Relaxed structures: NiSb15Te12

A second Ni atom was put on Sb sites at different distances from the first, in Ni-doped Sb4Te3. All runs used one cell of 28 atoms, in which the atoms and the lattice relaxed.

NiSb15Te12 (Cm), spin-polarized, relaxed in PBEsol (our DFT code):
{"group": "Cm", "cell": {"a": 14.682, "b": 8.497, "c": 14.073, "beta": 109.66}, "sites": [["Ni", "2a", 0.1443, 0, 0.4191], ["Sb", "2a", 0.1478, 0.5, 0.4457], ["Sb", "2a", 0.2131, 0, 0.1515], ["Sb", "2a", 0.2216, 0.5, 0.1543], ["Sb", "2a", 0.2814, 0.5, 0.8533], ["Sb", "2a", 0.2878, 0, 0.8582], ["Sb", "2a", 0.3254, 0, 0.5399], ["Sb", "2a", 0.3523, 0.5, 0.5576], ["Sb", "4b", 0.0361, 0.2537, 0.8506], ["Sb", "4b", 0.1085, 0.2097, 0.5365], ["Sb", "4b", 0.4011, 0.2482, 0.4445], ["Sb", "4b", 0.4687, 0.2531, 0.1491], ["Te", "2a", 0.004, 0.5, 0.0016], ["Te", "2a", 0.0709, 0.5, 0.7143], ["Te", "2a", 0.0807, 0, 0.7213], ["Te", "2a", 0.4234, 0, 0.2747], ["Te", "2a", 0.4365, 0.5, 0.2856], ["Te", "2a", 0.4986, 0.5, 0.9976], ["Te", "4b", 0.1703, 0.2228, 0.2944], ["Te", "4b", 0.2502, 0.257, 0.0071], ["Te", "4b", 0.3263, 0.2468, 0.7252]]}

NiSb15Te12 (Cm), spin-polarized, relaxed in SOGGA (VASP):
{"group": "Cm", "cell": {"a": 14.558, "b": 8.43, "c": 13.98, "beta": 109.74}, "sites": [["Ni", "2a", 0.1417, 0, 0.4178], ["Sb", "2a", 0.1472, 0.5, 0.4444], ["Sb", "2a", 0.2128, 0, 0.1496], ["Sb", "2a", 0.2232, 0.5, 0.1592], ["Sb", "2a", 0.2794, 0.5, 0.8511], ["Sb", "2a", 0.2887, 0, 0.8612], ["Sb", "2a", 0.3237, 0, 0.5408], ["Sb", "2a", 0.3529, 0.5, 0.5597], ["Sb", "4b", 0.0358, 0.2541, 0.8495], ["Sb", "4b", 0.109, 0.2099, 0.5379], ["Sb", "4b", 0.4003, 0.2476, 0.4438], ["Sb", "4b", 0.4686, 0.2533, 0.1487], ["Te", "2a", 0.0059, 0.5, 0.0032], ["Te", "2a", 0.0685, 0.5, 0.7092], ["Te", "2a", 0.0803, 0, 0.7202], ["Te", "2a", 0.4239, 0, 0.276], ["Te", "2a", 0.4425, 0.5, 0.291], ["Te", "2a", 0.498, 0.5, 0.9963], ["Te", "4b", 0.1719, 0.2246, 0.2948], ["Te", "4b", 0.2502, 0.2573, 0.007], ["Te", "4b", 0.3249, 0.2463, 0.7233]]}

NiSb7Te6 (C2/m), close pair, relaxed in PBEsol (our DFT code):
{"group": "C2/m", "cell": {"a": 14.721, "b": 8.418, "c": 13.769, "beta": 108.6}, "sites": [["Ni", "4i", 0.1409, 0, 0.1016], ["Sb", "4i", 0.0328, 0.5, 0.3487], ["Sb", "4i", 0.0418, 0, 0.356], ["Sb", "4i", 0.1004, 0.5, 0.0558], ["Sb", "8j", 0.1494, 0.2049, 0.9709], ["Sb", "8j", 0.2149, 0.2535, 0.6529], ["Te", "4h", 0, 0.263, 0.5], ["Te", "4i", 0.1663, 0, 0.7824], ["Te", "4i", 0.1737, 0.5, 0.7893], ["Te", "4i", 0.2482, 0, 0.5005], ["Te", "8j", 0.0855, 0.2179, 0.2036]]}

NiSb7Te6 (C2/m), close pair, relaxed in SOGGA (VASP):
{"group": "C2/m", "cell": {"a": 14.542, "b": 8.356, "c": 13.682, "beta": 109.22}, "sites": [["Ni", "4i", 0.1357, 0, 0.0983], ["Sb", "4i", 0.0333, 0.5, 0.3456], ["Sb", "4i", 0.0388, 0, 0.3561], ["Sb", "4i", 0.1019, 0.5, 0.0578], ["Sb", "8j", 0.1471, 0.2058, 0.9679], ["Sb", "8j", 0.2164, 0.2563, 0.6536], ["Te", "4h", 0, 0.2627, 0.5], ["Te", "4i", 0.1711, 0, 0.7839], ["Te", "4i", 0.1783, 0.5, 0.7963], ["Te", "4i", 0.2487, 0, 0.5024], ["Te", "8j", 0.0797, 0.2195, 0.2013]]}

NiSb7Te6 (P1), middle pair, relaxed in PBEsol (our DFT code):
28
Lattice="8.2883 -0.0324 0.0384 4.1711 -7.3367 -0.1771 -4.2121 2.1052 -13.1619" pbc="T T T"
Te 1.981 -1.529 -13.185
Te 6.124 -1.545 -13.166
Te -0.068 2.046 -13.031
Te 4.075 2.031 -13.012
Sb 2.047 -3.969 -11.241
Sb 6.19 -3.985 -11.221
Sb -0.063 -0.264 -11.142
Sb 4.079 -0.279 -11.124
Te -0.016 -3.063 -9.312
Te 4.128 -3.078 -9.293
Te -2.198 0.986 -9.237
Te 1.945 0.97 -9.217
Ni 4.208 -5.154 -7.747
Ni 8.351 -5.169 -7.727
Sb 6.178 -1.464 -7.221
Sb 2.034 -1.449 -7.239
Sb 2.136 -4.318 -6.511
Sb 6.279 -4.334 -6.49
Sb -0.03 0.142 -6.015
Sb 4.114 0.125 -5.996
Te 6.196 -5.991 -3.876
Te 10.34 -6.007 -3.857
Te 4.131 -2.422 -3.796
Te 8.276 -2.438 -3.776
Sb 4.121 -4.818 -2.04
Sb 8.266 -4.834 -2.019
Sb 2.064 -1.229 -1.992
Sb 6.208 -1.245 -1.975

NiSb7Te6 (P1), middle pair, relaxed in SOGGA (VASP):
28
Lattice="8.0603 0.0309 0.014 4.0007 -7.2565 -0.0856 -4.0412 2.244 -13.0912" pbc="T T T"
Te 1.973 -1.334 -12.977
Te 6.004 -1.32 -12.97
Sb 1.994 -3.825 -11.174
Sb 6.023 -3.811 -11.167
Sb -0.039 -0.082 -10.988
Sb 3.992 -0.066 -10.98
Te -0.033 -2.772 -9.245
Te 3.997 -2.756 -9.238
Te -2.046 1.281 -9.005
Te 1.981 1.297 -8.997
Ni 3.98 -4.88 -7.623
Ni 8.008 -4.863 -7.614
Sb 2.004 -1.309 -7.235
Sb 6.034 -1.293 -7.228
Sb 1.958 -4.05 -6.256
Sb 5.987 -4.034 -6.246
Sb -0.017 0.335 -5.999
Sb 4.013 0.351 -5.991
Te 4.056 -2.511 -3.953
Te 8.085 -2.495 -3.946
Te 6.016 -6.061 -3.755
Te 10.047 -6.042 -3.75
Sb 2.034 -1.342 -2.072
Sb 6.064 -1.326 -2.063
Sb 4.003 -4.784 -1.934
Sb 8.034 -4.769 -1.929
Te 4.05 -0.055 0.004
Te 8.081 -0.039 0.012

NiSb7Te6 (Cm), far pair, relaxed in PBEsol (our DFT code):
{"group": "Cm", "cell": {"a": 14.487, "b": 8.368, "c": 14.011, "beta": 111.55}, "sites": [["Ni", "2a", 0.1417, 0, 0.4133], ["Ni", "2a", 0.3596, 0.5, 0.5874], ["Sb", "2a", 0.1763, 0.5, 0.4632], ["Sb", "2a", 0.2189, 0.5, 0.151], ["Sb", "2a", 0.2216, 0, 0.1533], ["Sb", "2a", 0.2797, 0.5, 0.8476], ["Sb", "2a", 0.2821, 0, 0.8494], ["Sb", "2a", 0.3249, 0, 0.5376], ["Sb", "4b", 0.0325, 0.2523, 0.8475], ["Sb", "4b", 0.1094, 0.207, 0.5312], ["Sb", "4b", 0.3918, 0.2929, 0.4696], ["Sb", "4b", 0.4687, 0.2477, 0.1533], ["Te", "2a", 0.0006, 0.5, 0.0003], ["Te", "2a", 0.0006, 0, 0.0005], ["Te", "2a", 0.0522, 0, 0.7042], ["Te", "2a", 0.064, 0.5, 0.707], ["Te", "2a", 0.4373, 0, 0.2939], ["Te", "2a", 0.4489, 0.5, 0.2964], ["Te", "4b", 0.183, 0.2331, 0.2965], ["Te", "4b", 0.2506, 0.2499, 0.0004], ["Te", "4b", 0.3183, 0.267, 0.7043]]}

NiSb7Te6 (Cm), far pair, relaxed in SOGGA (VASP):
{"group": "Cm", "cell": {"a": 14.253, "b": 8.331, "c": 13.862, "beta": 110.58}, "sites": [["Ni", "2a", 0.1419, 0, 0.4149], ["Ni", "2a", 0.3593, 0.5, 0.5859], ["Sb", "2a", 0.1762, 0.5, 0.4613], ["Sb", "2a", 0.2198, 0.5, 0.1535], ["Sb", "2a", 0.2216, 0, 0.1533], ["Sb", "2a", 0.2796, 0.5, 0.8472], ["Sb", "2a", 0.2816, 0, 0.8473], ["Sb", "2a", 0.325, 0, 0.5394], ["Sb", "4b", 0.0333, 0.2535, 0.847], ["Sb", "4b", 0.1099, 0.2079, 0.5342], ["Sb", "4b", 0.3912, 0.2921, 0.4666], ["Sb", "4b", 0.4679, 0.2465, 0.1537], ["Te", "2a", 0.0006, 0, 0.0004], ["Te", "2a", 0.0007, 0.5, 0.0004], ["Te", "2a", 0.0549, 0, 0.702], ["Te", "2a", 0.0642, 0.5, 0.7019], ["Te", "2a", 0.437, 0, 0.2988], ["Te", "2a", 0.4464, 0.5, 0.2988], ["Te", "4b", 0.1816, 0.2322, 0.2989], ["Te", "4b", 0.2506, 0.25, 0.0003], ["Te", "4b", 0.3196, 0.2678, 0.7018]]}

Sb4Te3 (Cm), relaxed in PBEsol (our DFT code):
{"group": "Cm", "cell": {"a": 14.878, "b": 8.625, "c": 14.379, "beta": 110.02}, "sites": [["Sb", "2a", 0.1485, 0.5, 0.4434], ["Sb", "2a", 0.1485, 0, 0.4434], ["Sb", "2a", 0.2151, 0, 0.1439], ["Sb", "2a", 0.2151, 0.5, 0.1441], ["Sb", "2a", 0.286, 0.5, 0.8566], ["Sb", "2a", 0.2861, 0, 0.8567], ["Sb", "2a", 0.3527, 0, 0.5573], ["Sb", "2a", 0.3527, 0.5, 0.5573], ["Sb", "4b", 0.0361, 0.25, 0.8568], ["Sb", "4b", 0.1027, 0.25, 0.5573], ["Sb", "4b", 0.3985, 0.25, 0.4434], ["Sb", "4b", 0.4652, 0.25, 0.1441], ["Te", "2a", 0.0006, 0, 0.0003], ["Te", "2a", 0.0006, 0.5, 0.0004], ["Te", "2a", 0.0785, 0.5, 0.7314], ["Te", "2a", 0.0786, 0, 0.7315], ["Te", "2a", 0.4227, 0, 0.2693], ["Te", "2a", 0.4227, 0.5, 0.2694], ["Te", "4b", 0.1727, 0.25, 0.2693], ["Te", "4b", 0.2506, 0.25, 0.0004], ["Te", "4b", 0.3285, 0.25, 0.7314]]}

Sb4Te3 (Cm), relaxed in SOGGA (VASP):
{"group": "Cm", "cell": {"a": 14.712, "b": 8.605, "c": 14.193, "beta": 109.84}, "sites": [["Sb", "2a", 0.1476, 0, 0.4414], ["Sb", "2a", 0.1476, 0.5, 0.4414], ["Sb", "2a", 0.215, 0.5, 0.1439], ["Sb", "2a", 0.2151, 0, 0.144], ["Sb", "2a", 0.2856, 0, 0.8551], ["Sb", "2a", 0.2857, 0.5, 0.8552], ["Sb", "2a", 0.353, 0, 0.5579], ["Sb", "2a", 0.353, 0.5, 0.5579], ["Sb", "4b", 0.0358, 0.25, 0.8553], ["Sb", "4b", 0.103, 0.25, 0.5579], ["Sb", "4b", 0.3976, 0.25, 0.4414], ["Sb", "4b", 0.4652, 0.25, 0.1441], ["Te", "2a", 0.0004, 0.5, 0.9996], ["Te", "2a", 0.0004, 0, 0.9997], ["Te", "2a", 0.0768, 0, 0.7276], ["Te", "2a", 0.0768, 0.5, 0.7277], ["Te", "2a", 0.424, 0.5, 0.2716], ["Te", "2a", 0.424, 0, 0.2717], ["Te", "4b", 0.174, 0.25, 0.2716], ["Te", "4b", 0.2503, 0.25, 0.9996], ["Te", "4b", 0.3268, 0.25, 0.7276]]}
